Relaxed crystal structures

PbMoO4 (P21/c), relaxed in r2SCAN+U:
{"group": "P2_1/n", "cell": {"a": 12.949, "b": 7.062, "c": 7.341, "beta": 91.39}, "sites": [["Pb", "4e", 0.1397, 0.6802, 0.1488], ["Pb", "4e", 0.1506, 0.9239, 0.6308], ["Mo", "4e", 0.0881, 0.1555, 0.0918], ["Mo", "4e", 0.0898, 0.4436, 0.6486], ["O", "4e", 0.1113, 0.0122, 0.2874], ["O", "4e", 0.1774, 0.5799, 0.788], ["O", "4e", 0.0554, 0.6386, 0.4787], ["O", "4e", 0.2136, 0.2352, 0.0419], ["O", "4e", 0.0419, 0.2736, 0.8182], ["O", "4e", 0.1734, 0.3039, 0.5281], ["O", "4e", 0.0332, 0.3685, 0.1818], ["O", "4e", 0.0775, 0.9216, 0.94]]}

BaMoO4 (P21/c), relaxed in r2SCAN+U:
{"group": "P2_1/n", "cell": {"a": 13.174, "b": 7.245, "c": 7.553, "beta": 93.65}, "sites": [["Ba", "4e", 0.1452, 0.6475, 0.1437], ["Ba", "4e", 0.1392, 0.93, 0.6387], ["Mo", "4e", 0.0859, 0.1522, 0.0978], ["Mo", "4e", 0.0932, 0.4364, 0.6399], ["O", "4e", 0.0985, 0.0253, 0.2973], ["O", "4e", 0.1788, 0.5795, 0.7715], ["O", "4e", 0.0529, 0.6307, 0.4731], ["O", "4e", 0.2095, 0.2492, 0.0826], ["O", "4e", 0.0567, 0.2734, 0.8067], ["O", "4e", 0.1753, 0.3061, 0.5189], ["O", "4e", 0.0179, 0.3561, 0.1579], ["O", "4e", 0.0804, 0.9382, 0.9539]]}

Tl2HfMo3O12 (R32), relaxed in r2SCAN+U:
{"group": "R32", "cell": {"a": 7.46, "c": 17.765}, "sites": [["Tl", "6c", 0, 0, 0.3361], ["Hf", "3a", 0, 0, 0], ["Mo", "9e", 0.5447, 0, 0.5], ["O", "18f", 0.0727, 0.5281, 0.5991], ["O", "18f", 0.0841, 0.5414, 0.8546]]}

Cs2HfMo3O12 (R32), relaxed in r2SCAN+U:
{"group": "R32", "cell": {"a": 7.514, "c": 17.715}, "sites": [["Cs", "6c", 0, 0, 0.3659], ["Hf", "3a", 0, 0, 0], ["Mo", "9e", 0.5424, 0, 0.5], ["O", "18f", 0.0767, 0.5252, 0.5982], ["O", "18f", 0.0816, 0.5438, 0.855]]}

Pb4HfMo3O15 (P21), relaxed in r2SCAN+U:
{"group": "P2_1", "cell": {"a": 12.902, "b": 7.155, "c": 7.542, "beta": 91.72}, "sites": [["Pb", "2a", 0.8777, 0.6802, 0.9354], ["Pb", "2a", 0.9067, 0.9156, 0.4195], ["Pb", "2a", 0.5767, 0.3052, 0.6554], ["Pb", "2a", 0.648, 0.0271, 0.1114], ["Hf", "2a", 0.8106, 0.4567, 0.4261], ["Mo", "2a", 0.839, 0.1509, 0.8171], ["Mo", "2a", 0.6573, 0.8227, 0.6535], ["Mo", "2a", 0.6543, 0.5191, 0.0929], ["O", "2a", 0.8304, 0.0066, 0.0222], ["O", "2a", 0.9468, 0.5604, 0.4888], ["O", "2a", 0.7957, 0.6101, 0.1963], ["O", "2a", 0.968, 0.221, 0.8363], ["O", "2a", 0.8214, 0.2172, 0.563], ["O", "2a", 0.7703, 0.3507, 0.8938], ["O", "2a", 0.8265, 0.8962, 0.6979], ["O", "2a", 0.6477, 0.9348, 0.4489], ["O", "2a", 0.5652, 0.3828, 0.9579], ["O", "2a", 0.7004, 0.319, 0.2436], ["O", "2a", 0.5336, 0.7282, 0.6708], ["O", "2a", 0.6873, 0.7023, 0.9271], ["O", "2a", 0.5737, 0.6408, 0.233], ["O", "2a", 0.7215, 0.594, 0.5836], ["O", "2a", 0.6545, 0.0475, 0.7877]]}

RaMoO4 (P21/c), relaxed in r2SCAN+U:
{"group": "P2_1/n", "cell": {"a": 13.406, "b": 7.432, "c": 7.749, "beta": 95.28}, "sites": [["Ra", "4e", 0.1456, 0.6411, 0.1406], ["Ra", "4e", 0.1409, 0.9237, 0.6406], ["Mo", "4e", 0.0878, 0.1457, 0.0971], ["Mo", "4e", 0.0912, 0.4291, 0.637], ["O", "4e", 0.1068, 0.0238, 0.2927], ["O", "4e", 0.1731, 0.5734, 0.7698], ["O", "4e", 0.0528, 0.6239, 0.4733], ["O", "4e", 0.2081, 0.241, 0.0772], ["O", "4e", 0.055, 0.2754, 0.7999], ["O", "4e", 0.1736, 0.3016, 0.5261], ["O", "4e", 0.0203, 0.3443, 0.1494], ["O", "4e", 0.0783, 0.9434, 0.9517]]}

SrMoO4 (P21/c), relaxed in r2SCAN+U:
{"group": "P2_1/n", "cell": {"a": 12.654, "b": 7.007, "c": 7.245, "beta": 90.58}, "sites": [["Sr", "4e", 0.1407, 0.6611, 0.1456], ["Sr", "4e", 0.1348, 0.9372, 0.6304], ["Mo", "4e", 0.0878, 0.1599, 0.0962], ["Mo", "4e", 0.0998, 0.4457, 0.6383], ["O", "4e", 0.0856, 0.0294, 0.3057], ["O", "4e", 0.1904, 0.5836, 0.7723], ["O", "4e", 0.054, 0.6407, 0.4733], ["O", "4e", 0.2175, 0.2589, 0.0898], ["O", "4e", 0.0612, 0.2659, 0.8078], ["O", "4e", 0.1824, 0.3124, 0.498], ["O", "4e", 0.0158, 0.3726, 0.1594], ["O", "4e", 0.0866, 0.9338, 0.9535]]}

BaMoO4 (P21/c), relaxed in r2SCAN+U:
{"group": "P2_1/n", "cell": {"a": 15.522, "b": 7.218, "c": 7.738, "beta": 77.58}, "sites": [["Ba", "4e", 0.0983, 0.667, 0.1169], ["Ba", "4e", 0.152, 0.9433, 0.6027], ["Mo", "4e", 0.0974, 0.1684, 0.1223], ["Mo", "4e", 0.1533, 0.4425, 0.5948], ["O", "4e", 0.0882, 0.0287, 0.3132], ["O", "4e", 0.1952, 0.5723, 0.7535], ["O", "4e", 0.1186, 0.6062, 0.4531], ["O", "4e", 0.1882, 0.322, 0.0881], ["O", "4e", 0.0681, 0.2923, 0.6994], ["O", "4e", 0.2332, 0.2893, 0.4758], ["O", "4e", 0.0034, 0.3134, 0.1423], ["O", "4e", 0.1048, 0.0066, 0.9487]]}

BaMoO4 (Pnma), relaxed in r2SCAN+U:
{"group": "Pnma", "cell": {"a": 9.073, "b": 5.968, "c": 7.582}, "sites": [["Ba", "4c", 0.1811, 0.25, 0.1617], ["Mo", "4c", 0.055, 0.25, 0.6864], ["O", "4c", 0.8751, 0.25, 0.5983], ["O", "4c", 0.19, 0.25, 0.5202], ["O", "8d", 0.0761, 0.0061, 0.8174]]}

BaMoO4 (P21/c), relaxed in r2SCAN+U:
{"group": "P2_1/n", "cell": {"a": 7.618, "b": 8.832, "c": 6.189, "beta": 83.95}, "sites": [["Ba", "4e", 0.1739, 0.1908, 0.3025], ["Mo", "4e", 0.6785, 0.0536, 0.2528], ["O", "4e", 0.5642, 0.8837, 0.3252], ["O", "4e", 0.535, 0.2065, 0.2172], ["O", "4e", 0.7951, 0.0349, 0.9921], ["O", "4e", 0.8246, 0.0895, 0.453]]}

Ba2MoO5 (P212121), relaxed in r2SCAN+U:
{"group": "P2_12_12_1", "cell": {"a": 7.452, "b": 5.804, "c": 11.413}, "sites": [["Ba", "4a", 0.1872, 0.2538, 0.6657], ["Ba", "4a", 0.4763, 0.2525, 0.9619], ["Mo", "4a", 0.1871, 0.2421, 0.3183], ["O", "4a", 1.0083, 0.0308, 0.2511], ["O", "4a", 0.3307, 0.0127, 0.367], ["O", "4a", 0.322, 0.4942, 0.3641], ["O", "4a", 0.275, 0.2708, 0.1598], ["O", "4a", 0.0336, 0.2675, 0.4453]]}

SrMoO4 (P21/c), relaxed in r2SCAN+U:
{"group": "P2_1/c", "cell": {"a": 7.097, "b": 7.521, "c": 8.724, "beta": 126.68}, "sites": [["Sr", "4e", 0.1727, 0.1519, 0.273], ["Mo", "4e", 0.3154, 0.6653, 0.1965], ["O", "4e", 0.1244, 0.6497, 0.6114], ["O", "4e", 0.1844, 0.4976, 0.2484], ["O", "4e", 0.3374, 0.6045, 0.0126], ["O", "4e", 0.3919, 0.2188, 0.113]]}

SrMoO4 (P21/c), relaxed in r2SCAN+U:
{"group": "P2_1/n", "cell": {"a": 15.092, "b": 6.908, "c": 7.386, "beta": 76.4}, "sites": [["Sr", "4e", 0.0992, 0.6679, 0.111], ["Sr", "4e", 0.1546, 0.9458, 0.5967], ["Mo", "4e", 0.0976, 0.1703, 0.1196], ["Mo", "4e", 0.1516, 0.4439, 0.5918], ["O", "4e", 0.0889, 0.0304, 0.3222], ["O", "4e", 0.1947, 0.5814, 0.7551], ["O", "4e", 0.1176, 0.6149, 0.4424], ["O", "4e", 0.1905, 0.3331, 0.0807], ["O", "4e", 0.0641, 0.2846, 0.7038], ["O", "4e", 0.235, 0.2837, 0.4663], ["O", "4e", 0.0012, 0.3233, 0.1421], ["O", "4e", 0.1065, -0.0049, 0.9416]]}
